Relaxed surfaces of CsGaSb2 (Pna21)

Miller indices refer to the conventional cell with roughly a = 17.0 Å, b = 6.0 Å, c = 6.0 Å. A slab's termination, or an adsorbate's site, needn't be the most stable one. Unless it was free, the lattice is the bulk crystal's, which may come from another functional.

A (100) slab (4 Cs, 4 Ga and 8 Sb atoms), relaxed in r2SCAN+rVV10:
16
Lattice="5.9269 0 0 0 5.9288 0 0 0 32.4237" pbc="T T F"
Cs 3.467 0.971 8.471
Sb 0.467 1.985 10.433
Sb 2.456 3.973 10.432
Ga 1.466 0.019 11.951
Ga 4.427 2.983 11.953
Sb 3.433 1.015 13.467
Sb 5.444 4.933 13.465
Cs 2.547 4.043 15.699
Cs 5.511 1.078 16.725
Sb 2.481 1.968 18.958
Sb 0.469 3.979 18.956
Ga 1.464 0.019 20.471
Ga 4.43 2.984 20.472
Sb 5.42 1.008 21.991
Sb 3.431 4.949 21.991
Cs 0.503 3.935 23.953
